Relaxed structures: I4/mmm In(101) on P-4m2 AlInP2(100) [zincblende (110)]

12 cells of In(101) on 5 of AlInP2(100), with [010] along [02-1]; the film is strained by +0.6% and −1.1% in the plane and +0.7% along its normal. The learned potential PET-MAD placed the film on the substrate, for up to three pairs of terminations. DFT then relaxed up to 6 Å on each side of the interface, with the rest of the substrate held and the rest of the film rigid, and the same atoms of each slab alone.

The strained slab of I4/mmm In(101) alone (In60), relaxed in r2SCAN+rVV10:
60
Lattice="-7.9992 5.688 0 -3.9996 -11.3759 0 0 0 24" pbc="T T F"
In -5.306 -1.23 6.649
In -5.954 -7.866 6.662
In -2.961 -6.441 6.658
In -8.625 -5.974 6.66
In -5.635 -4.547 6.661
In -11.288 -4.077 6.656
In -2.637 -3.123 6.658
In -8.301 -2.648 6.657
In -2.275 0.182 6.661
In -7.962 0.684 6.657
In -4.936 2.074 6.654
In -7.613 3.967 6.655
In -5.21 -9.671 9.363
In -7.88 -7.773 9.363
In -4.879 -6.347 9.362
In -10.55 -5.882 9.359
In -1.896 -4.92 9.361
In -7.549 -4.453 9.36
In -4.569 -3.022 9.36
In -10.218 -2.562 9.362
In -1.548 -1.619 9.361
In -7.231 -1.123 9.356
In -4.208 0.281 9.358
In -6.872 2.181 9.364
In -4.131 -8.098 11.988
In -6.797 -6.202 11.988
In -3.798 -4.779 11.988
In -9.464 -4.306 11.988
In -6.464 -2.883 11.988
In -3.464 -1.462 11.988
In -9.13 -0.988 11.988
In -0.465 -0.039 11.988
In -6.131 0.435 11.988
In -3.131 1.857 11.988
In -8.797 2.33 11.988
In -5.798 3.752 11.988
In -6.037 -7.954 14.636
In -3.037 -6.532 14.636
In -8.703 -6.058 14.636
In -5.704 -4.636 14.636
In -11.37 -4.163 14.636
In -2.704 -3.215 14.636
In -8.37 -2.741 14.636
In -5.37 -1.319 14.636
In -2.371 0.103 14.636
In -8.037 0.578 14.636
In -5.037 2 14.636
In -7.703 3.896 14.636
In -5.28 -9.723 17.351
In -7.946 -7.827 17.351
In -4.947 -6.405 17.351
In -10.613 -5.931 17.351
In -1.947 -4.983 17.351
In -7.613 -4.509 17.351
In -4.613 -3.087 17.351
In -10.279 -2.613 17.351
In -1.613 -1.665 17.351
In -7.28 -1.191 17.351
In -4.28 0.231 17.351
In -6.946 2.127 17.351

The interface (Al25In85P50), relaxed in r2SCAN+rVV10:
160
Lattice="-7.9992 5.688 0 -3.9996 -11.3759 0 0 0 44.8" pbc="T T F"
P -6.004 -7.439 6.567
P -10.004 -1.751 6.567
P -6.004 -1.75 6.567
P -2.005 -1.751 6.567
P -6.004 3.937 6.567
In -8.005 -6.11 7.149
In -4.005 -6.11 7.149
In -8.005 -0.422 7.149
In -4.005 -0.422 7.149
In -8.005 5.266 7.149
P -4 -9.848 8.705
Al -5.999 -8.556 8.656
P -8 -4.16 8.705
P -4 -4.16 8.705
Al -9.998 -2.868 8.656
Al -5.999 -2.868 8.656
Al -1.999 -2.868 8.656
P -8 1.528 8.705
P -4 1.528 8.705
Al -5.999 2.82 8.656
P -5.998 -7.271 10.698
In -7.997 -5.705 10.745
In -3.997 -5.706 10.745
P -9.998 -1.583 10.698
P -5.998 -1.583 10.698
P -1.998 -1.583 10.698
In -7.997 -0.017 10.745
In -3.997 -0.018 10.745
P -5.998 4.105 10.698
In -7.997 5.67 10.745
P -4 -9.826 12.713
Al -5.999 -8.532 12.713
P -7.999 -4.138 12.713
P -4 -4.138 12.713
Al -9.999 -2.844 12.713
Al -5.999 -2.844 12.713
Al -2 -2.844 12.713
P -7.999 1.55 12.713
P -4 1.55 12.713
Al -5.999 2.844 12.713
P -5.999 -7.238 14.713
In -7.999 -5.688 14.713
In -4 -5.688 14.713
P -9.999 -1.55 14.713
P -5.999 -1.55 14.713
P -2 -1.55 14.713
In -7.999 0 14.713
In -4 0 14.713
In 0 0 14.713
P -5.999 4.138 14.713
P -4 -9.826 16.713
Al -5.999 -8.532 16.713
P -7.999 -4.138 16.713
P -4 -4.138 16.713
Al -9.999 -2.844 16.713
Al -5.999 -2.844 16.713
Al -2 -2.844 16.713
P -7.999 1.55 16.713
P -4 1.55 16.713
Al -5.999 2.844 16.713
P -5.999 -7.238 18.713
In -7.999 -5.688 18.713
In -4 -5.688 18.713
P -9.999 -1.55 18.713
P -5.999 -1.55 18.713
P -2 -1.55 18.713
In -7.999 0 18.713
In -4 0 18.713
In 0 0 18.713
P -5.999 4.138 18.713
P -4.004 -9.821 20.716
Al -6.017 -8.553 20.686
P -3.992 -4.16 20.746
P -7.988 -4.105 20.674
Al -2 -2.852 20.705
Al -9.999 -2.846 20.694
Al -5.976 -2.833 20.713
Al -6.019 2.84 20.705
P -8.006 1.524 20.752
P -4.02 1.531 20.753
P -6.025 -7.211 22.632
In -8.005 -5.651 22.65
In -3.966 -5.753 22.739
P -9.963 -1.596 22.705
P -5.991 -1.549 22.722
P -2.004 -1.517 22.676
P -6.026 4.206 22.653
In -4.037 -11.321 22.758
In -7.998 -0.001 22.802
In -4.008 0.016 22.81
Al -5.95 -2.947 24.637
Al -2.021 -2.843 24.621
Al -6.01 2.889 24.599
Al -6.106 -8.396 24.66
P -7.97 -4.22 24.728
P -3.948 -4.23 24.75
Al -9.992 -2.895 24.694
P -4.101 -9.734 24.762
P -7.996 1.588 24.803
P -4.034 1.596 24.823
In -7.485 -6.172 26.378
In -4.338 -11.049 26.972
In -5.796 -1.824 27.108
In -9.861 -1.603 27.089
In -2.541 -1.638 27.113
In -6.097 4.054 27.104
In -7.776 0.466 27.152
In -4.921 -7.431 27.3
In -3.282 -4.654 27.278
In -4.475 0.783 27.279
In -9.566 -4.423 28.057
In -6.099 -4.483 28.562
In -6.179 -9.651 28.984
In -7.956 2.786 29.087
In -2.978 -7.402 30.061
In -9.441 -6.975 30.136
In -5.438 -1.797 30.197
In -2.193 -1.193 30.204
In -6.41 -6.91 30.326
In -3.236 -4.184 30.34
In -8.216 -0.105 30.296
In -5.065 1.348 30.347
In -11.624 -4.805 30.454
In -8.199 -3.543 30.527
In -5.075 -7.141 32.977
In -2.075 -5.719 32.977
In -7.741 -5.245 32.977
In -4.741 -3.823 32.977
In -10.407 -3.349 32.977
In -1.742 -2.401 32.977
In -7.408 -1.927 32.977
In -4.408 -0.505 32.977
In -1.408 0.917 32.977
In -7.074 1.391 32.977
In -4.075 2.813 32.977
In -6.741 4.709 32.977
In -4.314 -8.894 35.625
In -6.98 -6.997 35.625
In -3.981 -5.575 35.625
In -9.647 -5.102 35.625
In -6.647 -3.68 35.625
In -3.647 -2.258 35.625
In -9.314 -1.784 35.625
In -0.648 -0.836 35.625
In -6.314 -0.362 35.625
In -3.314 1.06 35.625
In -8.98 1.534 35.625
In -5.981 2.956 35.625
In -6.223 -8.766 38.339
In -3.224 -7.344 38.339
In -8.89 -6.87 38.339
In -5.89 -5.448 38.339
In -11.556 -4.974 38.339
In -2.89 -4.026 38.339
In -8.556 -3.552 38.339
In -5.557 -2.13 38.339
In -2.557 -0.708 38.339
In -8.223 -0.234 38.339
In -5.223 1.188 38.339
In -7.89 3.084 38.339
